Relaxed point defects in Pt13B2 (P-1)

Each is one defect in a periodic cell, named by the atoms that it adds and removes. Nearby atoms may have rearranged, and its site needn't be the most stable one. Unless it was free, the lattice is the bulk crystal's, which may come from another functional.

One interstitial H atom (B6HPt39), relaxed in r2SCAN with the lattice free:
46
Lattice="-6.2152 6.3948 0.3383 -3.778 -4.0331 -7.449 -5.9962 -1.2642 7.1228" pbc="T T T"
Pt -9.986 2.351 -7.099
Pt -7.989 1.331 -5.516
Pt -5.021 -3.087 -5.168
B -9.179 3.038 -5.143
Pt -8.217 -1.109 -4.506
Pt -6.056 0.39 -3.931
Pt -11.381 0.749 -3.936
Pt -9.229 2.278 -3.192
Pt -6.218 -2.208 -2.927
Pt -7.105 3.822 -2.573
Pt -4.072 -0.598 -2.256
Pt -9.399 -0.251 -2.26
B -11.454 0.022 -1.955
B -6.13 -0.348 -1.945
Pt -7.302 1.365 -1.598
Pt -12.645 1.719 -1.611
Pt -9.596 -2.752 -1.279
Pt -5.148 2.913 -0.951
Pt -10.398 3.244 -1.033
Pt -7.513 -1.218 -0.606
Pt -12.822 -0.878 -0.621
Pt -8.378 4.799 -0.26
Pt -5.326 0.368 0.016
Pt -10.649 0.698 0.015
H -11.68 3.273 0.032
Pt -7.619 -3.717 0.309
Pt -8.474 2.301 0.647
Pt -3.16 1.948 0.651
Pt -10.838 -1.84 0.986
Pt -5.535 -2.148 1.065
Pt -6.384 3.825 1.312
Pt -3.337 -0.65 1.638
Pt -8.682 -0.292 1.638
B -4.524 1.048 1.988
B -9.857 1.419 1.98
Pt -6.58 1.318 2.289
Pt -11.911 1.673 2.306
Pt -8.89 -2.748 2.618
Pt -9.762 3.283 2.956
Pt -6.762 -1.22 3.222
Pt -4.602 0.319 3.965
Pt -9.923 0.686 3.969
Pt -7.762 2.18 4.536
B -6.802 -1.968 5.19
Pt -10.961 4.158 5.199
Pt -7.987 -0.258 5.548

One interstitial N atom (B10NPt65), relaxed in r2SCAN with the lattice free:
76
Lattice="-1.3117 7.8362 -6.5392 7.8775 5.6105 2.3883 -4.4418 -4.2081 -16.62" pbc="T T T"
Pt 2.083 9.159 -20.605
Pt -2.076 4.193 -20.055
Pt -4.611 3.925 -18.853
Pt -0.14 5.796 -18.784
B 2.555 9.34 -18.514
Pt -4.34 0.909 -18.159
Pt -0.252 3.103 -17.781
Pt -2.707 5.441 -17.673
B -2.195 0.908 -17.599
Pt 1.587 7.641 -17.588
Pt -2.769 2.812 -16.814
Pt 1.6 4.9 -16.793
Pt -0.916 7.245 -16.579
Pt 1.597 2.272 -15.975
Pt -2.722 0.089 -15.817
Pt -0.95 4.662 -15.673
B 2.141 8.007 -15.444
Pt -2.712 -2.544 -15.201
Pt -0.907 1.934 -14.828
Pt 3.362 3.996 -14.782
Pt -3.495 4.54 -14.785
Pt 0.845 6.506 -14.61
Pt -0.746 -0.952 -14.079
Pt 0.789 3.856 -13.761
Pt -1.673 6.226 -13.482
Pt 2.561 8.315 -13.403
Pt 0.994 0.76 -12.828
B -0.321 2.334 -12.833
Pt 2.535 5.629 -12.63
Pt -1.865 3.704 -12.505
N -1.834 -0.98 -12.447
Pt 0.082 7.945 -12.277
Pt -1.63 0.841 -11.765
Pt 2.459 2.966 -11.815
Pt 0.044 5.33 -11.434
Pt 4.368 7.407 -11.41
Pt 0.058 2.635 -10.658
Pt 4.235 4.655 -10.715
B 3.848 9.315 -10.633
Pt 1.859 7.008 -10.353
B -0.868 0.929 -9.645
Pt 1.842 4.292 -9.47
Pt -2.185 -0.693 -8.873
Pt 1.921 1.551 -8.892
Pt -0.518 6.482 -8.934
Pt 3.513 8.625 -8.751
B 2.101 6.899 -8.34
Pt -0.548 3.837 -8.236
Pt 3.824 5.831 -8.249
Pt 3.882 3.182 -7.692
Pt 5.414 10.506 -7.703
Pt -0.462 1.082 -7.589
Pt 1.001 8.379 -7.54
Pt 1.25 5.504 -7.024
Pt 5.435 7.822 -7.024
Pt 1.404 2.858 -6.568
Pt 2.928 9.927 -6.409
Pt 3.051 7.216 -5.85
Pt -1.201 5.036 -5.796
Pt 3.221 4.497 -5.286
Pt 4.768 11.608 -5.14
B 0.79 1.923 -4.87
Pt 4.895 8.986 -4.713
Pt -1.097 -0.306 -4.635
Pt 0.667 6.627 -4.628
Pt 3.087 1.889 -4.429
Pt 4.972 6.179 -4.077
Pt 0.696 3.95 -3.986
Pt 4.944 3.496 -3.247
B 4.339 7.891 -3.068
Pt 0.585 1.322 -2.951
Pt 2.567 5.734 -2.891
Pt 6.623 8.008 -2.692
Pt 2.452 3.11 -1.881
Pt 4.312 4.665 -0.643
B 6.683 4.725 -0.319

One interstitial Zn atom (B10Pt65Zn), relaxed in r2SCAN with the lattice free:
76
Lattice="-0.6185 7.6168 -6.4379 9.2237 5.3437 0.9354 -3.4071 -3.1731 -14.9158" pbc="T T T"
B -3.035 5.112 -19.592
Zn -0.521 5.463 -17.832
Pt 1.814 6.857 -17.779
Pt -3.052 4.54 -17.556
Pt 4.036 8.331 -17.335
Pt 1.679 4.185 -16.738
Pt -3.181 1.984 -16.641
B -0.181 1.804 -16.257
Pt 3.86 5.748 -16.288
Pt -3.281 -0.6 -15.875
Pt -1.172 3.609 -15.83
Pt 3.864 3.148 -15.562
B 4.045 7.702 -15.321
Pt -1.399 1.003 -14.801
Pt 0.569 5.329 -14.661
Pt -1.117 -1.68 -14.632
Pt 0.653 2.647 -14.003
Pt 2.685 6.84 -14
Pt -2.303 4.777 -13.579
Pt 2.796 4.272 -13.393
Pt 4.835 8.464 -13.388
Pt 0.532 0.017 -13.09
Pt 4.895 5.797 -12.735
Pt -0.464 6.395 -12.453
Pt -2.111 -0.563 -12.378
Pt 2.631 1.665 -12.377
B 1.44 3.399 -12.082
Pt 4.781 3.251 -11.844
Pt 1.638 7.966 -11.82
Pt -0.553 3.8 -11.701
Pt 6.702 7.511 -11.606
B 5.685 9.315 -11.206
Pt 1.617 5.366 -11.11
Pt 3.656 9.609 -11.059
Pt -0.65 1.218 -10.82
Pt 3.769 6.917 -10.625
Pt 1.462 2.785 -10.063
Pt 3.65 4.255 -9.611
Pt -1.104 -1.248 -9.478
Pt 5.949 5.725 -9.349
Pt 5.547 8.645 -9.194
Pt 1.313 0.231 -9.118
Pt 0.583 6.452 -8.852
B -0.691 0.689 -8.749
B 3.89 6.141 -8.706
Pt 3.461 1.809 -8.586
Pt 7.631 10.237 -8.494
Pt 2.782 7.995 -8.289
Pt 5.584 3.37 -7.935
Pt 0.407 3.955 -7.862
Pt 7.484 7.796 -7.506
B 7.774 12.123 -7.496
Pt 2.522 5.442 -7.268
Pt 5.036 6.751 -7.085
Pt 0.236 1.409 -6.851
Pt 4.454 9.76 -6.934
Pt -0.544 7.551 -6.561
Pt 2.46 2.969 -6.371
Pt 7.197 5.237 -6.298
Pt 6.455 11.335 -6.115
Pt 4.51 4.506 -5.625
Pt 6.432 8.869 -5.238
Pt 3.803 7.845 -5.083
B 1.15 2.18 -4.978
Pt 1.454 6.522 -5.003
Pt 8.529 10.356 -4.619
Pt 6.116 6.293 -4.163
Pt 1.296 4.077 -3.995
Pt 6.316 3.609 -3.782
B 5.287 8.161 -3.675
Pt 8.346 7.856 -3.622
Pt 3.406 5.647 -3.361
Pt 1.245 1.434 -3.055
Pt 8.287 5.258 -2.973
Pt 3.235 3.058 -2.296
Pt 5.259 4.68 -1.443

One interstitial Co atom (B10CoPt65, net moment 2.5 μB), relaxed in r2SCAN with the lattice free:
76
Lattice="-0.608 7.6135 -6.4399 9.2146 5.348 0.9465 -3.4077 -3.1821 -14.9313" pbc="T T T"
B -3.003 5.09 -19.607
Co -0.5 5.502 -17.898
Pt 1.808 6.856 -17.778
Pt -3.024 4.53 -17.563
Pt 4.039 8.324 -17.336
Pt 1.657 4.186 -16.75
Pt -3.17 1.974 -16.645
B -0.187 1.784 -16.252
Pt 3.854 5.744 -16.291
Pt -3.274 -0.615 -15.893
Pt -1.148 3.608 -15.862
Pt 3.845 3.149 -15.574
B 4.049 7.697 -15.322
Pt -1.406 0.998 -14.788
Pt -1.094 -1.708 -14.664
Pt 0.578 5.329 -14.658
Pt 0.661 2.65 -14.017
Pt 2.695 6.834 -13.997
Pt -2.287 4.761 -13.594
Pt 2.808 4.27 -13.392
Pt 4.838 8.458 -13.379
Pt 0.531 0.049 -13.07
Pt 4.92 5.785 -12.735
Pt -0.46 6.39 -12.458
Pt -2.052 -0.598 -12.408
Pt 2.637 1.668 -12.379
B 1.444 3.399 -12.088
Pt 4.794 3.244 -11.845
Pt 1.642 7.965 -11.824
Pt -0.547 3.797 -11.706
Pt 6.688 7.508 -11.575
B 5.685 9.32 -11.202
Pt 1.623 5.365 -11.114
Pt 3.656 9.612 -11.05
Pt -0.651 1.222 -10.806
Pt 3.782 6.915 -10.647
Pt 1.464 2.785 -10.066
Pt 3.654 4.244 -9.618
Pt -1.073 -1.259 -9.495
Pt 5.957 5.695 -9.389
Pt 5.539 8.662 -9.175
Pt 1.311 0.236 -9.109
Pt 0.589 6.448 -8.859
B -0.702 0.684 -8.745
B 3.89 6.129 -8.735
Pt 3.461 1.807 -8.582
Pt 7.629 10.243 -8.488
Pt 2.794 7.984 -8.313
Pt 5.584 3.371 -7.931
Pt 0.41 3.956 -7.864
Pt 7.476 7.808 -7.489
B 7.772 12.13 -7.487
Pt 2.528 5.439 -7.277
Pt 5.047 6.735 -7.13
Pt 4.435 9.761 -6.903
Pt 0.228 1.41 -6.85
Pt -0.536 7.547 -6.567
Pt 2.455 2.97 -6.369
Pt 7.182 5.229 -6.302
Pt 6.451 11.335 -6.109
Pt 4.503 4.511 -5.621
Pt 6.406 8.87 -5.216
Pt 3.807 7.76 -5.113
B 1.139 2.178 -4.982
Pt 1.449 6.499 -5.003
Pt 8.51 10.353 -4.609
Pt 6.106 6.303 -4.155
Pt 1.286 4.068 -3.989
Pt 6.31 3.618 -3.782
B 5.209 8.171 -3.673
Pt 8.325 7.859 -3.611
Pt 3.393 5.636 -3.349
Pt 1.239 1.43 -3.059
Pt 8.273 5.263 -2.966
Pt 3.22 3.054 -2.28
Pt 5.252 4.68 -1.441
